Relaxed surfaces of SiGeNi6Sn2 (Pmm2)

Miller indices refer to the conventional cell with roughly a = 3.9 Å, b = 5.1 Å, c = 6.7 Å. A slab's termination, or an adsorbate's site, needn't be the most stable one. Unless it was free, the lattice is the bulk crystal's, which may come from another functional.

A (001) slab (4 Ge, 24 Ni, 4 Si and 8 Sn atoms), relaxed in RPBE with the first 22 atoms held:
40
Lattice="5.2688 0 0 0 7.957 0 0 0 28.026" pbc="T T F"
Si 0 0 10.554
Si 0 3.978 10.554
Ni 1.268 1.989 11.693
Ni 4.001 1.989 11.693
Ni 1.268 5.968 11.693
Ni 4.001 5.968 11.693
Ni 0 0 12.812
Ni 0 3.978 12.812
Sn 2.634 0 12.856
Sn 2.634 3.978 12.856
Ge 0 1.989 14.013
Ge 0 5.968 14.013
Ni 1.27 0 15.183
Ni 3.999 0 15.183
Ni 1.27 3.978 15.183
Ni 3.999 3.978 15.183
Ni 0 1.989 16.338
Sn 2.634 1.989 16.3
Ni 0 5.968 16.338
Sn 2.634 5.968 16.3
Si 0 0 17.427
Si 0 3.978 17.427
Ge 0 5.968 7.222
Ni 1.236 4.039 8.484
Ni 4.033 4.039 8.484
Ni 1.236 7.897 8.484
Ni 4.033 7.897 8.484
Sn 2.634 1.989 9.278
Ni 0 1.989 9.371
Sn 2.634 5.968 9.434
Ni 0 5.968 9.535
Ni 1.256 5.968 18.529
Ni 4.013 5.968 18.529
Ni 1.265 1.989 18.557
Ni 4.004 1.989 18.557
Sn 2.634 4.021 19.632
Sn 2.634 7.915 19.632
Ni 0 4.055 19.692
Ni 0 7.881 19.692
Ge 0 1.989 20.774

A (001) slab with Cl added as an adsorbate (1 Cl, 4 Ge, 24 Ni, 4 Si and 8 Sn atoms), relaxed in RPBE with the first 31 atoms held:
41
Lattice="5.2688 0 0 0 7.957 0 0 0 28.026" pbc="T T F"
Ge 0 1.989 6.002
Sn 2.634 4.021 7.144
Ni 0 4.055 7.084
Ni 0 7.881 7.084
Sn 2.634 7.915 7.144
Ni 1.265 1.989 8.219
Ni 4.004 1.989 8.219
Ni 1.256 5.968 8.248
Ni 4.013 5.968 8.248
Si 0 0 9.349
Si 0 3.978 9.349
Ni 0 1.989 10.438
Ni 0 5.968 10.438
Sn 2.634 1.989 10.476
Sn 2.634 5.968 10.476
Ni 1.27 0 11.593
Ni 3.999 0 11.593
Ni 1.27 3.978 11.593
Ni 3.999 3.978 11.593
Ge 0 1.989 12.763
Ge 0 5.968 12.763
Sn 2.634 0 13.92
Sn 2.634 3.978 13.92
Ni 0 0 13.964
Ni 0 3.978 13.964
Ni 1.268 1.989 15.083
Ni 4.001 1.989 15.083
Ni 1.268 5.968 15.083
Ni 4.001 5.968 15.083
Si 0 0 16.222
Si 0 3.978 16.222
Ni 0 5.928 17.268
Sn 2.634 5.989 17.31
Ni 0 2.034 17.391
Sn 2.634 2.031 17.404
Ni 1.248 7.94 18.249
Ni 4.021 7.94 18.249
Ni 1.259 4.096 18.506
Ni 4.009 4.096 18.506
Ge 0 6.18 19.589
Cl 2.634 3.819 20.286

A (001) slab with Cl added as an adsorbate (1 Cl, 4 Ge, 24 Ni, 4 Si and 8 Sn atoms), relaxed in RPBE with the first 31 atoms held:
41
Lattice="5.2688 0 0 0 7.957 0 0 0 28.026" pbc="T T F"
Ge 0 5.968 5.972
Ni 1.236 4.039 7.234
Ni 4.033 4.039 7.234
Ni 1.236 7.897 7.234
Ni 4.033 7.897 7.234
Sn 2.634 1.989 8.028
Ni 0 1.989 8.121
Sn 2.634 5.968 8.184
Ni 0 5.968 8.285
Si 0 0 9.304
Si 0 3.978 9.304
Ni 1.268 1.989 10.443
Ni 4.001 1.989 10.443
Ni 1.268 5.968 10.443
Ni 4.001 5.968 10.443
Ni 0 0 11.562
Sn 2.634 0 11.606
Ni 0 3.978 11.562
Sn 2.634 3.978 11.606
Ge 0 1.989 12.763
Ge 0 5.968 12.763
Ni 1.27 0 13.933
Ni 3.999 0 13.933
Ni 1.27 3.978 13.933
Ni 3.999 3.978 13.933
Sn 2.634 1.989 15.05
Sn 2.634 5.968 15.05
Ni 0 1.989 15.088
Ni 0 5.968 15.088
Si 0 0 16.177
Si 0 3.978 16.177
Ni 1.285 5.966 17.222
Ni 3.984 5.966 17.222
Ni 1.228 1.988 17.33
Ni 4.041 1.988 17.33
Sn 2.634 0.009 18.254
Sn 2.634 3.967 18.254
Ni 0 4.155 18.566
Ni 0 7.777 18.566
Ge 0 1.988 19.522
Cl 0 5.966 20.057

A (001) slab with Cl added as an adsorbate (1 Cl, 4 Ge, 24 Ni, 4 Si and 8 Sn atoms), relaxed in RPBE with the first 31 atoms held:
41
Lattice="5.2688 0 0 0 7.957 0 0 0 28.026" pbc="T T F"
Ge 0 1.989 6.002
Sn 2.634 4.021 7.144
Ni 0 4.055 7.084
Ni 0 7.881 7.084
Sn 2.634 7.915 7.144
Ni 1.265 1.989 8.219
Ni 4.004 1.989 8.219
Ni 1.256 5.968 8.248
Ni 4.013 5.968 8.248
Si 0 0 9.349
Si 0 3.978 9.349
Ni 0 1.989 10.438
Ni 0 5.968 10.438
Sn 2.634 1.989 10.476
Sn 2.634 5.968 10.476
Ni 1.27 0 11.593
Ni 3.999 0 11.593
Ni 1.27 3.978 11.593
Ni 3.999 3.978 11.593
Ge 0 1.989 12.763
Ge 0 5.968 12.763
Sn 2.634 0 13.92
Sn 2.634 3.978 13.92
Ni 0 0 13.964
Ni 0 3.978 13.964
Ni 1.268 1.989 15.083
Ni 4.001 1.989 15.083
Ni 1.268 5.968 15.083
Ni 4.001 5.968 15.083
Si 0 0 16.222
Si 0 3.978 16.222
Ni 0 5.968 17.243
Sn 2.634 1.989 17.347
Ni 0 1.989 17.431
Sn 2.634 5.968 17.367
Ni 1.253 4.028 18.318
Ni 4.016 4.028 18.318
Ni 1.253 7.907 18.318
Ni 4.016 7.907 18.318
Ge 0 5.968 19.551
Cl 0 1.989 19.777

A (001) slab with OH added as an adsorbate (4 Ge, 1 H, 24 Ni, 1 O, 4 Si and 8 Sn atoms), relaxed in RPBE with the first 31 atoms held:
42
Lattice="5.2688 0 0 0 7.957 0 0 0 28.026" pbc="T T F"
Ge 0 1.989 6.002
Sn 2.634 4.021 7.144
Ni 0 4.055 7.084
Ni 0 7.881 7.084
Sn 2.634 7.915 7.144
Ni 1.265 1.989 8.219
Ni 4.004 1.989 8.219
Ni 1.256 5.968 8.248
Ni 4.013 5.968 8.248
Si 0 0 9.349
Si 0 3.978 9.349
Ni 0 1.989 10.438
Ni 0 5.968 10.438
Sn 2.634 1.989 10.476
Sn 2.634 5.968 10.476
Ni 1.27 0 11.593
Ni 3.999 0 11.593
Ni 1.27 3.978 11.593
Ni 3.999 3.978 11.593
Ge 0 1.989 12.763
Ge 0 5.968 12.763
Sn 2.634 0 13.92
Sn 2.634 3.978 13.92
Ni 0 0 13.964
Ni 0 3.978 13.964
Ni 1.268 1.989 15.083
Ni 4.001 1.989 15.083
Ni 1.268 5.968 15.083
Ni 4.001 5.968 15.083
Si 0 0 16.222
Si 0 3.978 16.222
Ni 0 5.926 17.271
Sn 2.634 6.007 17.303
Ni 0 2.029 17.402
Sn 2.634 2.005 17.371
Ni 1.246 7.936 18.273
Ni 4.023 7.936 18.273
Ni 1.28 4.107 18.517
Ni 3.989 4.107 18.517
Ge 0 6.163 19.588
O 2.634 3.889 19.927
H 2.634 2.972 20.253

A (001) slab with OH added as an adsorbate (4 Ge, 1 H, 24 Ni, 1 O, 4 Si and 8 Sn atoms), relaxed in RPBE with the first 31 atoms held:
42
Lattice="5.2688 0 0 0 7.957 0 0 0 28.026" pbc="T T F"
Ge 0 5.968 5.972
Ni 1.236 4.039 7.234
Ni 4.033 4.039 7.234
Ni 1.236 7.897 7.234
Ni 4.033 7.897 7.234
Sn 2.634 1.989 8.028
Ni 0 1.989 8.121
Sn 2.634 5.968 8.184
Ni 0 5.968 8.285
Si 0 0 9.304
Si 0 3.978 9.304
Ni 1.268 1.989 10.443
Ni 4.001 1.989 10.443
Ni 1.268 5.968 10.443
Ni 4.001 5.968 10.443
Ni 0 0 11.562
Sn 2.634 0 11.606
Ni 0 3.978 11.562
Sn 2.634 3.978 11.606
Ge 0 1.989 12.763
Ge 0 5.968 12.763
Ni 1.27 0 13.933
Ni 3.999 0 13.933
Ni 1.27 3.978 13.933
Ni 3.999 3.978 13.933
Sn 2.634 1.989 15.05
Sn 2.634 5.968 15.05
Ni 0 1.989 15.088
Ni 0 5.968 15.088
Si 0 0 16.177
Si 0 3.978 16.177
Ni 1.278 2 17.33
Ni 3.99 2.001 17.33
Ni 1.247 5.977 17.276
Ni 4.022 5.977 17.276
Ni 0 4.076 18.442
Sn 2.635 4.059 18.401
Ni 0 7.88 18.442
Sn 2.635 7.896 18.394
Ge 0.002 1.996 19.493
O 0.006 1.932 21.323
H 0.003 2.832 21.693
